Relaxed surfaces of LaNi2H6 (P6/mmm)

Miller indices refer to the conventional cell with roughly a = 4.5 Å, c = 4.3 Å. A slab's termination, or an adsorbate's site, needn't be the most stable one. Unless it was free, the lattice is the bulk crystal's, which may come from another functional.

A (10-11) slab (18 H, 3 La and 6 Ni atoms), relaxed in RPBE:
27
Lattice="4.5324 0 0 2.2662 5.8868 0 0 0 23.056" pbc="T T F"
H 2.266 2.348 7.779
H 3.433 5.526 7.908
H 5.632 5.526 7.908
Ni 2.266 0.809 8.327
La 4.532 3.265 8.678
Ni 2.266 5.758 9.058
H 1.047 1.125 9.33
H 3.485 1.125 9.33
H 2.266 4.132 9.364
H 2.266 5.64 10.72
H 1.122 2.833 10.843
H 3.41 2.833 10.843
Ni 2.266 4.029 11.037
La 2.266 0.652 11.528
Ni 4.532 3.163 12.019
H 3.389 4.359 12.213
H 5.676 4.359 12.213
H 4.532 1.551 12.336
H 1.047 0.18 13.726
H 3.485 0.18 13.726
H 4.532 3.059 13.692
Ni 4.532 1.434 13.998
La 2.266 3.926 14.378
Ni 2.266 0.496 14.729
H 1.167 1.665 15.148
H 3.366 1.665 15.148
H 4.532 4.843 15.276

A (10-11) slab with N added as an adsorbate (36 H, 6 La, 1 N and 12 Ni atoms), relaxed in RPBE with the first 28 atoms held:
55
Lattice="2.2662 5.8868 0 -6.7986 5.8868 0 0 0 23.056" pbc="T T F"
H -2.266 2.348 6.529
H -4.532 8.235 6.529
H -5.632 5.526 6.658
H -3.433 5.526 6.658
H -1.1 5.526 6.658
H 1.1 5.526 6.658
Ni -4.532 6.696 7.077
Ni 0 6.696 7.077
La 0 3.265 7.428
La -2.266 9.152 7.428
Ni -2.266 5.758 7.808
Ni -4.532 11.645 7.808
H -1.047 1.125 8.08
H -2.266 4.132 8.114
H -5.752 7.012 8.08
H -3.313 7.012 8.08
H -1.219 7.012 8.08
H -4.532 10.019 8.114
H -2.266 5.64 9.47
H -4.532 11.527 9.47
H -1.122 2.833 9.593
H -5.676 8.72 9.593
H -3.389 8.72 9.593
H -1.144 8.72 9.593
Ni -2.266 4.029 9.787
Ni -4.532 9.915 9.787
La -4.532 6.539 10.278
La 0 6.539 10.278
H -2.254 7.347 10.648
Ni -0.006 3.197 10.797
Ni -2.266 8.929 10.757
H -3.378 10.192 10.935
H -3.413 4.292 10.961
H -1.172 4.384 11.002
H 1.163 4.37 10.988
H -0.032 1.576 11.078
H -5.792 6.108 12.407
H -2.408 8.719 12.361
H -0.031 3.093 12.483
H 1.168 6.107 12.526
H -3.234 6.228 12.491
Ni -0.051 1.452 12.754
H -0.689 7.436 12.751
La -4.424 9.799 13.153
La -2.378 4.024 13.271
Ni -4.547 6.435 13.377
Ni -2.187 7.392 13.393
Ni 0.005 6.323 13.706
H -5.655 7.546 13.89
H -1.039 1.579 14.012
H -4.608 4.905 13.979
H -3.639 7.542 14.112
H -2.058 8.683 14.304
H 0.575 5.113 14.447
N -1.571 5.904 14.354

A (10-11) slab with N added as an adsorbate (36 H, 6 La, 1 N and 12 Ni atoms), relaxed in RPBE with the first 28 atoms held:
55
Lattice="2.2662 5.8868 0 -6.7986 5.8868 0 0 0 23.056" pbc="T T F"
H -2.266 2.348 6.529
H -4.532 8.235 6.529
H -5.632 5.526 6.658
H -3.433 5.526 6.658
H -1.1 5.526 6.658
H 1.1 5.526 6.658
Ni -4.532 6.696 7.077
Ni 0 6.696 7.077
La 0 3.265 7.428
La -2.266 9.152 7.428
Ni -2.266 5.758 7.808
Ni -4.532 11.645 7.808
H -1.047 1.125 8.08
H -2.266 4.132 8.114
H -5.752 7.012 8.08
H -3.313 7.012 8.08
H -1.219 7.012 8.08
H -4.532 10.019 8.114
H -2.266 5.64 9.47
H -4.532 11.527 9.47
H -1.122 2.833 9.593
H -5.676 8.72 9.593
H -3.389 8.72 9.593
H -1.144 8.72 9.593
Ni -2.266 4.029 9.787
Ni -4.532 9.915 9.787
La -4.532 6.539 10.278
La 0 6.539 10.278
Ni -0.007 3.174 10.769
Ni -2.258 9.058 10.766
H -0.033 1.523 11.002
H -3.384 4.361 10.953
H -1.148 4.362 10.965
H 1.141 4.363 10.972
H -2.236 7.412 11.009
H -3.405 10.248 10.962
H -0.005 3.017 12.451
H -5.676 5.972 12.473
H -3.387 5.997 12.463
H -2.238 8.912 12.458
Ni 0.151 1.383 12.595
H -1.158 6.209 12.586
H 1.186 6.17 12.569
Ni -2.411 7.288 12.609
La -4.522 9.806 13.142
La -2.251 3.988 13.243
Ni -4.53 6.357 13.548
Ni 0.028 6.374 13.708
H -5.717 7.478 13.968
H -3.336 7.474 13.98
H 0.062 4.799 14.068
H -4.582 4.854 14.211
N -2.199 2.115 14.872
H -1.364 2.036 15.464
H -0.735 7.923 15.509

A (10-11) slab (36 H, 6 La and 12 Ni atoms), relaxed in RPBE with the first 28 atoms held:
54
Lattice="2.2662 5.8868 0 -6.7986 5.8868 0 0 0 23.056" pbc="T T F"
H -2.266 2.348 6.529
H -4.532 8.235 6.529
H -5.632 5.526 6.658
H -3.433 5.526 6.658
H -1.1 5.526 6.658
H 1.1 5.526 6.658
Ni -4.532 6.696 7.077
Ni 0 6.696 7.077
La 0 3.265 7.428
La -2.266 9.152 7.428
Ni -2.266 5.758 7.808
Ni -4.532 11.645 7.808
H -1.047 1.125 8.08
H -2.266 4.132 8.114
H -5.752 7.012 8.08
H -3.313 7.012 8.08
H -1.219 7.012 8.08
H -4.532 10.019 8.114
H -2.266 5.64 9.47
H -4.532 11.527 9.47
H -1.122 2.833 9.593
H -5.676 8.72 9.593
H -3.389 8.72 9.593
H -1.144 8.72 9.593
Ni -2.266 4.029 9.787
Ni -4.532 9.915 9.787
La -4.532 6.539 10.278
La 0 6.539 10.278
Ni -0.001 3.17 10.778
Ni -2.269 9.044 10.772
H -3.389 4.352 10.959
H -1.138 4.379 10.972
H 1.148 4.358 10.965
H -3.41 10.247 10.962
H 0.005 1.559 11.091
H -2.267 7.414 11.074
H -3.275 6.051 12.417
H 0.002 3.055 12.455
H 1.246 6.047 12.455
H -5.741 6.074 12.48
H -2.251 8.965 12.461
H -0.621 7.477 12.607
Ni -2.247 7.323 12.743
Ni -0.019 1.431 12.767
La -2.246 3.991 13.135
La -4.504 9.803 13.126
Ni -4.506 6.412 13.44
Ni -0.009 6.289 13.463
H -1.121 1.623 13.938
H -1.528 6.358 13.925
H -5.628 7.53 13.897
H -3.416 7.591 13.901
H -4.483 4.873 14.036
H 0.109 4.849 14.141

A (10-11) slab with H added as an adsorbate (37 H, 6 La and 12 Ni atoms), relaxed in RPBE with the first 28 atoms held:
55
Lattice="2.2662 5.8868 0 -6.7986 5.8868 0 0 0 23.056" pbc="T T F"
H -2.266 2.348 6.529
H -4.532 8.235 6.529
H -5.632 5.526 6.658
H -3.433 5.526 6.658
H -1.1 5.526 6.658
H 1.1 5.526 6.658
Ni -4.532 6.696 7.077
Ni 0 6.696 7.077
La 0 3.265 7.428
La -2.266 9.152 7.428
Ni -2.266 5.758 7.808
Ni -4.532 11.645 7.808
H -1.047 1.125 8.08
H -2.266 4.132 8.114
H -5.752 7.012 8.08
H -3.313 7.012 8.08
H -1.219 7.012 8.08
H -4.532 10.019 8.114
H -2.266 5.64 9.47
H -4.532 11.527 9.47
H -1.122 2.833 9.593
H -5.676 8.72 9.593
H -3.389 8.72 9.593
H -1.144 8.72 9.593
Ni -2.266 4.029 9.787
Ni -4.532 9.915 9.787
La -4.532 6.539 10.278
La 0 6.539 10.278
Ni 0.001 3.146 10.778
Ni -2.27 9.057 10.769
H -3.386 4.362 10.964
H -1.137 4.353 10.957
H 1.125 4.365 10.951
H -2.301 7.432 11.047
H -3.42 10.25 10.971
H 0.013 1.533 11.087
H -0.007 3.051 12.45
H -3.352 6.035 12.511
H -5.636 6.124 12.486
H -1.235 6.068 12.464
H 1.235 6.076 12.481
H -2.279 8.945 12.45
Ni -2.285 7.314 12.703
Ni 0.036 1.423 12.777
La -2.253 3.921 13.12
La -4.602 9.818 13.11
Ni -0.007 6.401 13.458
Ni -4.507 6.334 13.669
H -3.527 7.608 13.789
H -1.175 1.676 13.875
H -1.131 7.549 13.887
H -0.027 4.848 13.998
H -5.694 7.468 14.048
H -4.723 4.885 14.158
H -3.843 6.148 14.978

A (10-11) slab (36 H, 6 La and 12 Ni atoms), relaxed in RPBE with the first 28 atoms held:
54
Lattice="2.2662 5.8868 0 -6.7986 5.8868 0 0 0 23.056" pbc="T T F"
H -2.266 2.348 6.529
H -4.532 8.235 6.529
H -5.632 5.526 6.658
H -3.433 5.526 6.658
H -1.1 5.526 6.658
H 1.1 5.526 6.658
Ni -4.532 6.696 7.077
Ni 0 6.696 7.077
La 0 3.265 7.428
La -2.266 9.152 7.428
Ni -2.266 5.758 7.808
Ni -4.532 11.645 7.808
H -1.047 1.125 8.08
H -2.266 4.132 8.114
H -5.752 7.012 8.08
H -3.313 7.012 8.08
H -1.219 7.012 8.08
H -4.532 10.019 8.114
H -2.266 5.64 9.47
H -4.532 11.527 9.47
H -1.122 2.833 9.593
H -5.676 8.72 9.593
H -3.389 8.72 9.593
H -1.144 8.72 9.593
Ni -2.266 4.029 9.787
Ni -4.532 9.915 9.787
La -4.532 6.539 10.278
La 0 6.539 10.278
Ni 0 3.164 10.771
Ni -2.266 9.051 10.77
H -3.389 4.361 10.964
H -1.144 4.361 10.965
H 1.143 4.362 10.964
H -3.41 10.248 10.965
H -0.003 1.553 11.087
H -2.27 7.439 11.086
H -0.002 3.061 12.446
H -2.268 8.948 12.445
H -5.761 6.068 12.476
H -3.311 6.062 12.484
H -1.229 6.067 12.477
H 1.219 6.065 12.482
Ni -0.005 1.435 12.75
Ni -2.271 7.322 12.748
La -2.269 3.92 13.126
La -4.536 9.809 13.125
Ni -4.538 6.38 13.476
Ni -0.006 6.381 13.477
H -1.177 1.672 13.893
H -5.641 7.548 13.904
H -1.109 7.55 13.903
H -3.447 7.565 13.886
H -4.541 4.839 14.015
H -0.007 4.84 14.017
